Relaxed point defects in Ag2CaC2O6 (R-3)

Each is one defect in a periodic cell, named by the atoms that it adds and removes. Nearby atoms may have rearranged, and its site needn't be the most stable one. Unless it was free, the lattice is the bulk crystal's, which may come from another functional.

O in place of one Ca atom (Ag12C12Ca5O37, charge -2, atomic moments summing to 1.9 μB), loosely relaxed in r2SCAN:
66
Lattice="-2.5915 -7.4811 5.9135 -7.7746 1.4962 5.9135 -7.7746 -1.4962 -5.9135" pbc="T T T"
Ag -7.721 -1.394 -2.333
O -9.145 -3.081 -1.447
C -10.424 -2.906 -1.383
O -10.916 -1.709 -1.421
O -11.214 -3.918 -1.29
C -5.086 -2.992 -1.308
O -5.538 -1.795 -1.289
Ca -7.786 -4.418 -0.098
O -7.194 -0.378 1.041
O -7.352 -2.605 1.16
C -7.903 -1.442 1.159
O -9.184 -1.347 1.252
O -9.494 -4.903 1.369
O -4.385 -4.867 1.376
C -10.406 -5.82 1.467
O -6.457 -5.689 1.482
O -11.66 -5.464 1.458
O -12.495 -2.594 1.534
C -2.784 -1.534 1.543
O -4.055 -1.396 1.465
O -10.103 -7.05 1.593
O -2.277 -2.75 1.574
O -1.982 -0.546 1.595
O -11.891 -0.433 1.595
Ag -15.696 -2.287 1.749
C -12.797 -1.355 1.663
O -14.007 -0.972 1.886
Ag -7.922 -7.461 2.035
Ag -12.833 -7.363 2.1
Ag -5.362 -3.185 2.367
Ag -10.262 -2.917 2.55
Ag -7.706 -4.486 3.424
Ag -12.964 -4.468 3.452
O -8.137 -0.53 3.82
Ag -10.216 0.033 3.837
Ag -2.695 -4.509 3.929
O -6.307 -1.929 3.865
Ag -5.414 0.1 3.983
O -4.052 -6.27 4.104
O -6.113 -7.041 4.434
O -11.192 -6.867 4.396
O -9.069 -6.16 4.449
C -10.334 -5.906 4.442
O -16.005 -4.646 4.406
O -16.412 -6.83 4.515
C -5.258 -6.054 4.456
C -15.576 -5.865 4.495
O -10.75 -4.683 4.46
O -8.44 -2.623 4.521
C -7.549 -1.582 4.495
O -14.303 -6.077 4.565
O -13.662 -2.502 4.572
O -11.575 -1.711 4.597
O -5.674 -4.885 4.815
O -7.065 -1.219 5.731
Ca -12.927 -7.392 5.848
Ca -5.354 -2.833 5.938
Ca -7.804 -7.43 5.962
Ca -10.227 -3.021 5.994
O -12.46 -5.567 7.138
C -12.943 -4.401 7.273
O -9.083 -4.406 7.421
C -7.797 -4.587 7.484
O -6.993 -3.598 7.459
O -7.354 -5.806 7.578
Ag -10.239 -6.123 8.555

O in place of one C atom (Ag12C11Ca6O37, charge +2, atomic moments summing to 1.9 μB), loosely relaxed in r2SCAN:
66
Lattice="-2.5915 -7.4811 5.9135 -7.7746 1.4962 5.9135 -7.7746 -1.4962 -5.9135" pbc="T T T"
Ag -7.895 -1.564 -2.414
O -5.671 -1.689 -1.619
O -11.312 -4 -1.497
C -5.182 -2.884 -1.505
O -10.975 -1.782 -1.474
O -5.981 -3.896 -1.391
C -10.511 -2.984 -1.381
O -9.254 -3.162 -1.168
Ca -7.785 -4.522 -0.028
Ca -15.411 -0.064 0.016
O -7.507 -1.425 0.925
O -12.22 -0.522 1.181
C -12.907 -1.587 1.34
O -3.736 -1.238 1.303
O -9.988 -7.21 1.426
O -9.63 -5.011 1.387
O -12.327 -2.759 1.445
O -7.207 -2.66 1.403
O -14.193 -1.531 1.386
C -2.483 -1.502 1.449
C -10.452 -6.016 1.473
C -5.34 -5.81 1.495
O -4.527 -4.818 1.478
O -2.077 -2.722 1.512
O -1.629 -0.525 1.544
O -6.772 -0.425 1.527
O -11.715 -5.794 1.601
O -6.615 -5.613 1.751
Ag -10.122 -2.982 1.972
O -9.598 -1.05 1.97
Ag -13.109 -7.554 2.242
Ag -7.786 -7.598 2.301
Ag -15.488 -3.106 2.452
Ag -5.118 -2.787 2.467
Ag -10.336 0.115 3.409
Ag -7.572 -4.336 3.518
Ag -5.301 -0.037 3.536
Ag -12.882 -4.398 3.62
Ag -2.485 -4.449 3.622
O -14.151 -6.256 4.263
O -3.732 -6.342 4.291
O -8.929 -6.068 4.326
C -15.413 -6 4.384
O -15.808 -4.761 4.412
O -10.718 -4.732 4.416
O -11.679 -1.567 4.41
O -5.8 -7.169 4.504
O -16.274 -6.945 4.474
C -4.996 -6.143 4.507
C -10.215 -5.918 4.454
O -8.614 -2.617 4.465
O -6.53 -1.828 4.469
C -7.805 -1.609 4.532
O -10.961 -6.95 4.615
O -5.474 -4.985 4.723
O -8.256 -0.418 4.657
Ca -7.708 -7.453 5.798
Ca -12.897 -7.475 5.853
Ca -10.451 -2.946 5.919
Ca -5.247 -3.072 6.003
O -12.715 -5.511 7.165
O -7.165 -3.6 7.205
C -7.987 -4.578 7.332
O -7.546 -5.793 7.386
O -9.266 -4.359 7.416
Ag -10.613 -6.102 8.209

O in place of one C atom (Ag12C11Ca6O37, charge -2), loosely relaxed in r2SCAN:
66
Lattice="-2.5915 -7.4811 5.9135 -7.7746 1.4962 5.9135 -7.7746 -1.4962 -5.9135" pbc="T T T"
Ag -7.85 -1.557 -2.381
O -5.606 -1.791 -1.713
O -11.255 -4.086 -1.454
C -5.217 -3.009 -1.502
O -10.837 -1.88 -1.494
C -10.416 -3.093 -1.423
O -9.156 -3.328 -1.33
Ca -7.724 -4.498 0.027
Ca -10.41 -0.059 -0.021
Ca -5.27 -0.145 -0.042
Ca -12.965 -4.489 0.148
O -12.598 -0.45 0.747
O -7.168 -1.444 0.765
O -6.896 -2.768 1.238
C -13.168 -1.496 1.246
O -3.729 -1.247 1.262
O -9.873 -7.159 1.432
O -2.077 -2.727 1.44
O -12.556 -2.612 1.391
C -2.483 -1.502 1.391
C -10.342 -5.965 1.482
O -11.611 -5.755 1.548
O -9.518 -4.963 1.462
O -1.629 -0.526 1.501
O -6.467 -5.61 1.647
O -4.356 -4.834 1.615
O -14.422 -1.38 1.57
O -6.645 -0.463 1.748
O -9.768 -0.814 1.893
Ag -9.846 -2.863 2.021
Ag -13.044 -7.553 2.281
Ag -7.615 -7.594 2.319
Ag -15.572 -3.131 2.502
Ag -5.155 -2.788 2.659
Ag -2.515 -4.624 3.459
Ag -7.688 -4.368 3.521
Ag -5.178 -0.042 3.5
Ag -10.472 0.25 3.502
Ag -12.892 -4.48 3.646
O -16.428 -6.953 4.223
O -14.273 -6.33 4.251
C -15.527 -6.044 4.349
O -9.046 -6.248 4.402
C -10.314 -6.007 4.443
O -10.729 -4.785 4.432
O -13.87 -2.476 4.392
O -11.166 -6.981 4.476
O -5.975 -7.007 4.616
O -3.887 -6.203 4.594
C -5.159 -5.999 4.647
O -15.895 -4.819 4.564
O -11.765 -1.763 4.632
O -5.63 -4.809 4.718
O -8.546 -2.542 4.654
O -6.491 -1.676 4.727
C -7.776 -1.505 4.713
O -8.271 -0.33 4.769
Ca -17.994 -7.464 5.917
Ca -10.398 -3.017 5.922
O -12.573 -5.408 6.832
O -7.381 -5.761 7.187
C -7.847 -4.57 7.291
O -9.122 -4.359 7.323
C -12.972 -4.292 7.31
O -7.017 -3.578 7.382
Ag -10.739 -6.346 8.089

O in place of one C atom (Ag12C11Ca6O37, charge +1, atomic moments summing to 2.8 μB), loosely relaxed in r2SCAN:
66
Lattice="-2.5915 -7.4811 5.9135 -7.7746 1.4962 5.9135 -7.7746 -1.4962 -5.9135" pbc="T T T"
Ag -7.881 -1.631 -2.421
O -5.663 -1.763 -1.637
C -5.189 -2.963 -1.508
O -10.951 -1.825 -1.479
O -11.299 -4.044 -1.41
C -10.493 -3.022 -1.335
O -9.241 -3.201 -1.116
Ca -5.11 -0.094 -0.106
Ca -7.794 -4.57 0.019
Ca -13.115 -4.479 0.139
O -7.274 -1.704 0.979
O -12.278 -0.412 1.161
C -12.949 -1.498 1.317
O -3.663 -1.3 1.252
O -9.993 -7.06 1.354
O -4.454 -4.86 1.44
O -12.34 -2.643 1.408
O -14.237 -1.451 1.372
C -2.415 -1.537 1.438
C -10.455 -5.867 1.483
C -5.279 -5.84 1.455
O -9.637 -4.861 1.478
O -1.986 -2.754 1.507
O -11.73 -5.67 1.611
O -6.978 -2.891 1.564
O -6.604 -0.628 1.612
O -1.582 -0.541 1.565
O -6.546 -5.651 1.665
O -9.47 -0.721 1.926
Ag -10.09 -2.742 2.118
Ag -13.064 -7.542 2.179
Ag -7.838 -7.526 2.344
Ag -15.412 -3.102 2.513
Ag -4.953 -2.844 2.631
Ag -2.482 -4.509 3.537
Ag -5.267 -0.073 3.529
Ag -10.375 0.266 3.463
Ag -12.808 -4.418 3.602
Ag -7.713 -4.372 3.589
O -14.174 -6.262 4.191
C -15.435 -6.017 4.344
O -8.737 -2.451 4.341
O -16.29 -6.968 4.415
O -8.939 -6.216 4.373
O -3.816 -6.221 4.41
O -15.834 -4.781 4.428
O -11.693 -1.649 4.449
O -5.898 -7.006 4.528
C -10.218 -6.022 4.511
C -5.073 -5.991 4.528
O -10.68 -4.82 4.522
O -13.786 -2.469 4.49
C -7.909 -1.469 4.514
O -11.002 -7.038 4.647
O -5.555 -4.812 4.635
O -6.65 -1.702 4.621
O -8.35 -0.259 4.582
Ca -12.984 -7.477 5.795
Ca -18.021 -7.449 5.909
Ca -10.396 -2.974 5.915
O -7.335 -3.628 7.138
O -12.646 -5.555 7.161
O -7.522 -5.85 7.334
C -8.056 -4.678 7.292
O -9.355 -4.563 7.401
Ag -10.633 -6.427 7.748

O in place of one C atom (Ag12C11Ca6O37, charge -1, atomic moments summing to 0.9 μB), loosely relaxed in r2SCAN:
66
Lattice="-2.5915 -7.4811 5.9135 -7.7746 1.4962 5.9135 -7.7746 -1.4962 -5.9135" pbc="T T T"
Ag -7.866 -1.524 -2.397
O -5.63 -1.741 -1.624
O -11.267 -4.038 -1.451
C -5.19 -2.95 -1.47
O -10.869 -1.83 -1.503
O -6.035 -3.934 -1.408
C -10.437 -3.04 -1.428
O -9.171 -3.265 -1.34
Ca -5.149 -0.033 -0.116
Ca -7.778 -4.485 0.015
Ca -15.424 -0.017 0.012
Ca -10.356 -0.045 -0.014
Ca -12.978 -4.537 0.116
O -7.446 -1.438 0.892
O -12.438 -0.496 0.938
O -7.099 -2.703 1.344
C -13.098 -1.534 1.322
O -3.763 -1.255 1.277
O -9.567 -5.029 1.413
O -12.547 -2.691 1.435
C -2.508 -1.506 1.393
O -9.917 -7.224 1.466
C -10.387 -6.029 1.479
O -4.428 -4.8 1.521
O -2.097 -2.728 1.455
O -1.66 -0.527 1.467
O -11.656 -5.813 1.553
O -6.523 -5.605 1.639
O -14.363 -1.383 1.575
O -6.684 -0.439 1.556
O -9.595 -0.955 1.859
Ag -10.042 -2.974 2.073
Ag -13.072 -7.57 2.331
Ag -7.643 -7.586 2.317
Ag -15.542 -3.112 2.502
Ag -5.153 -2.792 2.572
Ag -10.35 0.13 3.429
Ag -2.493 -4.509 3.487
Ag -7.657 -4.374 3.512
Ag -5.256 -0.038 3.502
Ag -12.899 -4.432 3.621
O -16.37 -6.949 4.349
O -14.226 -6.298 4.265
O -9.014 -6.187 4.389
O -3.793 -6.243 4.442
C -15.482 -6.022 4.385
O -10.725 -4.752 4.424
O -5.865 -7.085 4.501
O -11.114 -6.955 4.53
C -5.068 -6.059 4.547
C -10.288 -5.967 4.452
O -15.859 -4.789 4.533
O -11.706 -1.67 4.526
O -8.565 -2.559 4.615
O -6.478 -1.768 4.615
O -5.558 -4.888 4.692
C -7.76 -1.554 4.655
O -8.207 -0.36 4.738
Ca -10.413 -2.99 5.909
O -12.609 -5.442 6.944
O -7.451 -5.766 7.27
C -7.907 -4.563 7.318
C -13.024 -4.291 7.31
O -7.082 -3.571 7.309
O -9.186 -4.354 7.388
Ag -10.631 -6.198 8.201

Ag in place of one Ca atom (Ag13C12Ca5O36, charge -1), loosely relaxed in r2SCAN:
66
Lattice="-2.5915 -7.4811 5.9135 -7.7746 1.4962 5.9135 -7.7746 -1.4962 -5.9135" pbc="T T T"
Ag -7.762 -1.494 -2.488
O -11.194 -3.958 -1.426
O -9.093 -3.191 -1.392
C -10.359 -2.969 -1.409
C -5.177 -3.011 -1.414
O -10.816 -1.762 -1.426
O -5.616 -1.802 -1.399
Ca -12.947 -4.496 0.007
Ca -7.767 -4.477 0.006
Ca -5.193 -0.011 0.002
Ag -0.006 -0.001 0.001
O -11.621 -5.715 1.443
O -6.458 -5.748 1.442
O -9.51 -4.979 1.448
O -4.359 -4.975 1.405
O -12.508 -2.729 1.435
O -7.34 -2.704 1.438
C -7.783 -1.488 1.412
O -9.056 -1.276 1.404
O -3.885 -1.294 1.438
O -6.952 -0.504 1.414
C -10.35 -5.967 1.491
O -2.201 -2.761 1.473
C -12.938 -1.507 1.493
C -2.614 -1.531 1.499
O -12.084 -0.534 1.457
O -9.94 -7.176 1.598
O -14.191 -1.258 1.6
O -1.769 -0.571 1.596
Ag -12.923 -7.481 2.347
Ag -7.765 -7.508 2.336
Ag -15.566 -2.986 2.315
Ag -10.347 -2.958 2.424
Ag -5.203 -3.008 2.43
Ag -12.952 -4.487 3.481
Ag -7.797 -4.535 3.479
Ag -2.581 -4.487 3.563
Ag -10.369 0.03 3.582
Ag -5.205 -0.002 3.597
O -16.389 -6.914 4.295
O -3.952 -6.217 4.314
O -8.183 -0.32 4.311
C -15.547 -5.952 4.415
C -5.207 -5.973 4.418
O -15.962 -4.724 4.446
C -7.773 -1.528 4.417
O -11.199 -6.975 4.488
O -6.062 -6.946 4.455
O -14.278 -6.199 4.49
O -9.094 -6.21 4.509
C -10.365 -5.993 4.494
O -10.805 -4.777 4.464
O -5.636 -4.75 4.472
O -13.773 -2.51 4.505
O -8.62 -2.509 4.464
O -6.502 -1.782 4.466
O -11.675 -1.732 4.462
Ca -12.953 -7.469 5.918
Ca -10.37 -3.012 5.898
O -12.515 -5.681 7.311
O -7.301 -5.712 7.325
C -12.956 -4.473 7.323
C -7.756 -4.506 7.319
O -9.023 -4.283 7.287
O -6.922 -3.515 7.361
Ag -10.368 -5.98 8.39

Ca in place of one Ag atom (Ag11C12Ca7O36, charge +1), loosely relaxed in r2SCAN:
66
Lattice="-2.5915 -7.4811 5.9135 -7.7746 1.4962 5.9135 -7.7746 -1.4962 -5.9135" pbc="T T T"
Ca -7.778 -1.48 -2.548
O -6.084 -3.952 -1.463
O -5.72 -1.757 -1.463
O -11.103 -3.954 -1.392
O -9.017 -3.135 -1.439
C -10.302 -2.95 -1.419
C -5.248 -2.968 -1.449
O -10.75 -1.739 -1.445
Ca -12.918 -4.501 -0.02
Ca -7.811 -4.532 0.017
Ca -5.144 -0.032 0.012
O -11.633 -5.837 1.43
O -6.392 -5.655 1.413
O -12.615 -2.684 1.447
O -7.385 -2.735 1.442
O -2.075 -2.679 1.392
C -7.801 -1.514 1.443
O -9.071 -1.261 1.441
O -12.173 -0.491 1.432
O -6.947 -0.544 1.444
C -10.373 -6.075 1.498
O -9.523 -5.108 1.475
O -4.277 -4.948 1.455
C -13.016 -1.46 1.491
C -2.494 -1.468 1.479
O -3.754 -1.204 1.45
O -9.943 -7.304 1.606
O -14.289 -1.2 1.61
O -1.636 -0.49 1.606
Ag -15.508 -3.16 2.346
Ag -10.392 -3.033 2.279
Ag -5.187 -2.933 2.337
Ag -13.12 -7.44 2.356
Ag -7.628 -7.367 2.363
Ag -2.608 -4.488 3.458
Ag -12.94 -4.448 3.539
Ag -10.335 -0.01 3.518
Ag -5.171 -0.042 3.538
Ag -7.781 -4.52 3.572
O -14.266 -6.207 4.425
C -15.541 -5.989 4.446
O -5.597 -4.765 4.433
O -8.619 -2.487 4.4
C -7.769 -1.517 4.449
O -11.199 -7.052 4.468
O -16.364 -6.984 4.454
O -6.017 -6.965 4.45
O -9.108 -6.292 4.471
O -3.904 -6.222 4.479
C -10.376 -6.046 4.487
C -5.173 -5.982 4.458
O -15.989 -4.779 4.453
O -10.816 -4.838 4.499
O -6.501 -1.761 4.467
O -11.755 -1.68 4.469
O -8.191 -0.296 4.469
Ca -12.998 -7.432 5.945
Ca -10.363 -2.959 5.853
O -7.452 -5.745 7.331
O -12.503 -5.648 7.343
C -7.81 -4.507 7.299
C -12.904 -4.421 7.342
O -9.06 -4.2 7.317
O -6.907 -3.584 7.277
Ag -10.346 -5.985 8.253
Ca -10.35 -5.993 11.78

C in place of one O atom (Ag12C13Ca6O35, charge +2), loosely relaxed in r2SCAN:
66
Lattice="-2.5915 -7.4811 5.9135 -7.7746 1.4962 5.9135 -7.7746 -1.4962 -5.9135" pbc="T T T"
Ag -7.817 -1.585 -2.279
O -5.581 -1.755 -1.519
O -11.477 -3.886 -1.373
C -5.175 -2.973 -1.447
C -10.643 -2.895 -1.357
O -11.104 -1.68 -1.413
O -9.378 -3.107 -1.296
Ca -7.858 -4.415 -0.026
Ca -4.997 -0.05 0.012
Ca -10.37 -8.88 0.095
O -7.193 -2.507 1.109
O -14.05 -1.314 1.115
C -7.741 -1.361 1.249
O -9.016 -1.21 1.294
O -10.028 -7.077 1.409
O -4.434 -4.903 1.411
O -12.382 -2.741 1.443
C -12.81 -1.522 1.391
O -6.959 -0.316 1.375
C -10.456 -5.866 1.506
O -6.532 -5.696 1.497
O -9.61 -4.891 1.499
C -2.473 -1.541 1.542
O -3.735 -1.35 1.463
O -11.729 -5.641 1.611
O -1.973 -2.738 1.57
O -11.994 -0.532 1.606
O -1.658 -0.523 1.593
Ag -13.037 -7.508 2.347
Ag -7.889 -7.512 2.3
Ag -5.234 -3.039 2.411
Ag -10.351 -2.914 2.414
Ag -15.363 -2.895 2.479
Ag -10.278 -0.22 3.449
Ag -7.587 -4.653 3.511
Ag -2.619 -4.254 3.634
Ag -12.691 -4.411 3.698
C -7.791 -1.626 4.037
C -8.198 -0.247 4.044
O -8.67 -2.558 4.069
O -6.524 -1.897 4.138
Ag -5.55 0.099 4.114
O -3.68 -6.268 4.178
O -14.206 -6.102 4.296
O -15.901 -4.632 4.333
C -4.966 -6.168 4.422
C -15.456 -5.837 4.424
O -13.809 -2.451 4.375
O -5.705 -7.224 4.459
O -11.079 -6.972 4.496
O -8.931 -6.32 4.456
C -10.196 -6.033 4.524
O -10.563 -4.8 4.603
O -11.69 -1.744 4.613
O -16.3 -6.794 4.671
O -5.461 -5.009 4.654
Ca -12.956 -7.368 5.825
Ca -5.376 -3.098 6.025
Ca -10.288 -3.018 6.048
O -7.558 -3.541 6.877
O -12.568 -5.612 7.259
C -8.113 -4.617 7.321
C -13.019 -4.415 7.33
O -7.477 -5.725 7.453
O -9.392 -4.563 7.616
Ag -10.38 -6.255 8.559

C in place of one O atom (Ag12C13Ca6O35, charge -2), loosely relaxed in r2SCAN:
66
Lattice="-2.5915 -7.4811 5.9135 -7.7746 1.4962 5.9135 -7.7746 -1.4962 -5.9135" pbc="T T T"
Ag -7.714 -1.494 -2.342
O -10.982 -1.705 -1.526
O -5.542 -1.693 -1.488
O -6.002 -3.874 -1.378
O -9.219 -3.082 -1.434
C -10.49 -2.911 -1.421
C -5.131 -2.909 -1.364
O -11.289 -3.916 -1.32
Ca -7.854 -4.409 -0.062
Ca -15.394 -0.038 -0.012
O -7.105 -0.438 0.784
C -7.881 -1.427 1.011
O -9.159 -1.258 1.066
O -7.397 -2.61 1.194
O -9.615 -4.996 1.33
O -3.75 -1.23 1.316
C -10.47 -5.954 1.434
O -6.523 -5.602 1.442
O -12.496 -2.72 1.435
C -2.503 -1.53 1.421
O -1.62 -0.586 1.431
O -10.08 -7.178 1.5
O -11.737 -5.678 1.494
O -4.41 -4.848 1.513
O -2.13 -2.762 1.543
C -12.889 -1.483 1.52
O -12.031 -0.535 1.534
O -14.153 -1.221 1.6
Ag -12.974 -7.547 2.279
Ag -7.803 -7.465 2.257
Ag -5.246 -2.742 2.255
Ag -15.429 -2.982 2.399
Ag -10.259 -2.843 2.425
Ag -12.763 -4.233 3.411
Ag -7.801 -4.669 3.458
Ag -2.737 -4.467 3.516
Ag -9.67 0.079 4.01
O -6.654 -2.723 4.079
Ag -5.402 -0.179 4.126
O -15.951 -4.544 4.213
C -7.688 -1.88 4.165
C -7.56 -0.501 4.21
O -11.29 -6.983 4.344
O -14.136 -5.874 4.26
O -8.857 -2.523 4.283
O -5.866 -7.201 4.357
O -9.152 -6.316 4.368
C -10.417 -6.042 4.453
C -15.38 -5.671 4.545
O -10.798 -4.827 4.621
C -5.187 -6.131 4.681
O -3.895 -6.135 4.694
O -11.655 -1.672 4.661
O -5.849 -5.094 5.007
O -16.031 -6.555 5.188
Ca -7.678 -7.387 5.835
Ca -13.092 -7.314 5.823
Ca -5.356 -3.028 5.917
Ca -10.318 -3.032 5.977
O -12.583 -5.53 7.146
O -7.303 -3.516 7.101
C -13.009 -4.347 7.31
C -7.974 -4.578 7.37
O -7.41 -5.731 7.469
O -9.268 -4.496 7.531
Ag -10.017 -6.39 8.577

C in place of one O atom (Ag12C13Ca6O35, charge -4), relaxed in r2SCAN:
66
Lattice="-2.5915 -7.4811 5.9135 -7.7746 1.4962 5.9135 -7.7746 -1.4962 -5.9135" pbc="T T T"
Ag -7.842 -1.488 -2.563
O -9.113 -3.265 -1.51
O -5.773 -1.752 -1.489
O -11.223 -3.988 -1.402
C -10.381 -3.018 -1.443
O -10.785 -1.786 -1.447
C -5.334 -2.942 -1.267
Ca -7.787 -4.528 -0.035
Ca -5.143 -0.063 -0.028
Ca -10.453 0.002 0.077
O -7.099 -0.606 0.925
O -9.684 -5.06 1.031
O -12.543 -2.469 1.026
O -9.114 -1.562 1.022
C -10.527 -6.014 1.148
O -11.794 -5.776 1.137
C -7.835 -1.632 1.095
O -10.106 -7.227 1.342
O -6.343 -5.76 1.294
O -7.288 -2.791 1.322
C -13 -1.319 1.35
O -14.284 -1.128 1.418
O -1.75 -0.534 1.363
O -2.168 -2.727 1.539
C -2.591 -1.509 1.45
O -3.854 -1.258 1.484
O -12.187 -0.349 1.625
Ag -7.926 -7.244 2.382
Ag -5.19 -3.086 2.377
Ag -15.467 -2.969 2.375
Ag -12.902 -7.402 2.461
Ag -10.419 -2.969 2.499
Ag -2.62 -4.57 3.53
Ag -12.549 -4.377 3.499
Ag -8.176 -4.296 3.526
Ag -5.084 0.252 3.463
Ag -10.245 -0.4 3.899
C -8.15 -0.244 3.999
O -6.181 -1.638 4.07
C -7.488 -1.397 4.341
O -6.115 -6.976 4.397
O -5.893 -4.752 4.401
O -15.937 -4.718 4.368
O -13.866 -2.469 4.424
O -11.263 -7.098 4.486
O -9.139 -6.355 4.482
O -14.069 -5.949 4.518
C -5.364 -5.93 4.476
O -4.093 -6.057 4.631
C -15.355 -5.842 4.646
C -10.397 -6.163 4.733
O -16.037 -6.846 5.043
O -8.029 -2.417 5.044
O -11.911 -1.602 5.076
O -10.798 -5.04 5.173
Ca -5.425 -2.899 5.799
Ca -10.189 -2.957 5.876
O -7.286 -5.727 7.24
C -12.852 -4.535 7.342
O -12.454 -5.745 7.402
C -7.769 -4.533 7.386
O -12.002 -3.555 7.43
O -9.048 -4.365 7.482
O -6.958 -3.542 7.455
Ag -10.134 -6.228 8.511
Ca -10.42 -6.002 11.662

C in place of one O atom (Ag12C13Ca6O35, charge +1, atomic moments summing to 0.7 μB), loosely relaxed in r2SCAN:
66
Lattice="-2.5915 -7.4811 5.9135 -7.7746 1.4962 5.9135 -7.7746 -1.4962 -5.9135" pbc="T T T"
Ag -7.701 -1.504 -2.28
O -5.437 -1.693 -1.556
C -5.031 -2.914 -1.469
O -11.062 -1.667 -1.534
O -11.305 -3.888 -1.361
C -10.537 -2.861 -1.414
O -9.257 -2.993 -1.345
Ca -7.789 -4.406 -0.096
Ca -5.107 -0.021 0.039
Ca -10.396 -8.803 0.137
O -7.048 -0.548 1.176
O -6.416 -5.787 1.259
C -7.873 -1.518 1.337
O -12.65 -2.758 1.388
O -7.441 -2.731 1.413
C -2.584 -1.589 1.445
C -13.027 -1.516 1.398
O -3.855 -1.404 1.422
O -14.294 -1.248 1.444
O -12.159 -0.572 1.363
O -1.778 -0.581 1.383
C -10.324 -5.96 1.531
O -11.6 -5.746 1.519
O -9.495 -4.971 1.455
O -2.097 -2.792 1.522
O -9.142 -1.276 1.459
O -9.876 -7.164 1.622
Ag -5.246 -3.075 2.305
Ag -10.48 -2.996 2.313
Ag -12.919 -7.538 2.41
Ag -7.641 -7.481 2.41
Ag -15.423 -3.076 2.367
Ag -7.855 -4.598 3.364
Ag -12.872 -4.392 3.541
Ag -2.665 -4.359 3.488
Ag -10.034 -0.032 3.731
C -7.838 -0.15 4.057
Ag -5.551 0.117 4.086
O -6.38 -1.921 4.232
C -7.631 -1.56 4.214
O -15.929 -4.626 4.288
O -5.909 -7.048 4.436
O -14.232 -6.093 4.39
O -5.766 -4.814 4.407
O -8.585 -2.377 4.36
O -11.528 -1.676 4.449
O -11.204 -6.95 4.484
C -10.342 -5.991 4.521
C -5.194 -5.967 4.481
C -15.483 -5.828 4.451
O -10.745 -4.759 4.485
O -13.66 -2.378 4.518
O -9.078 -6.238 4.572
O -3.913 -6.04 4.61
O -16.34 -6.773 4.685
Ca -12.982 -7.451 5.885
Ca -5.211 -3.144 5.952
Ca -10.285 -3.041 5.951
O -7.191 -3.633 7.079
O -12.455 -5.701 7.317
C -12.918 -4.494 7.263
O -12.099 -3.498 7.311
C -7.92 -4.655 7.363
O -7.395 -5.82 7.544
O -9.211 -4.511 7.463
Ag -10.406 -6.185 8.414

C in place of one O atom (Ag12C13Ca6O35, charge -1, atomic moments summing to 0.7 μB), loosely relaxed in r2SCAN:
66
Lattice="-2.5915 -7.4811 5.9135 -7.7746 1.4962 5.9135 -7.7746 -1.4962 -5.9135" pbc="T T T"
Ag -7.761 -1.513 -2.337
O -10.971 -1.661 -1.537
O -5.564 -1.7 -1.536
O -11.347 -3.865 -1.37
O -6.027 -3.879 -1.373
O -9.251 -3.087 -1.367
C -10.516 -2.881 -1.419
C -5.16 -2.915 -1.394
Ca -7.827 -4.419 -0.021
Ca -15.416 -0.035 0.018
O -7.095 -0.478 0.821
C -7.877 -1.445 1.1
O -9.152 -1.246 1.207
O -9.595 -5.029 1.343
O -7.415 -2.638 1.294
O -3.77 -1.249 1.343
C -10.441 -5.995 1.441
O -12.482 -2.752 1.427
C -2.518 -1.537 1.43
O -1.643 -0.586 1.418
O -10.034 -7.214 1.494
O -11.71 -5.734 1.501
O -6.51 -5.656 1.499
O -2.128 -2.764 1.545
C -12.885 -1.518 1.484
O -14.153 -1.27 1.545
O -12.035 -0.559 1.483
O -4.422 -4.839 1.558
Ag -12.982 -7.552 2.304
Ag -7.775 -7.506 2.288
Ag -5.262 -2.755 2.315
Ag -15.438 -3.008 2.413
Ag -10.245 -2.969 2.378
Ag -12.789 -4.258 3.432
Ag -7.783 -4.544 3.55
Ag -2.688 -4.408 3.583
Ag -9.928 -0.11 3.795
Ag -5.383 -0.045 3.933
C -7.549 -0.353 4.12
O -6.714 -2.559 4.206
C -7.728 -1.707 4.21
O -9.088 -6.274 4.342
O -14.125 -5.916 4.308
O -15.928 -4.572 4.266
O -8.926 -2.268 4.341
O -5.823 -7.218 4.411
O -11.227 -6.95 4.374
C -10.356 -6.007 4.433
C -15.387 -5.731 4.519
O -3.82 -6.205 4.577
C -5.11 -6.147 4.604
O -10.736 -4.782 4.557
O -11.68 -1.681 4.618
O -5.716 -5.047 4.832
O -16.09 -6.678 5.003
Ca -7.685 -7.428 5.835
Ca -13.017 -7.323 5.857
Ca -5.312 -3.067 5.942
Ca -10.374 -3.03 6.008
O -7.262 -3.556 7.12
O -12.521 -5.54 7.236
C -7.969 -4.6 7.365
C -12.993 -4.361 7.376
O -7.427 -5.768 7.468
O -9.26 -4.487 7.498
Ag -10.216 -6.284 8.526
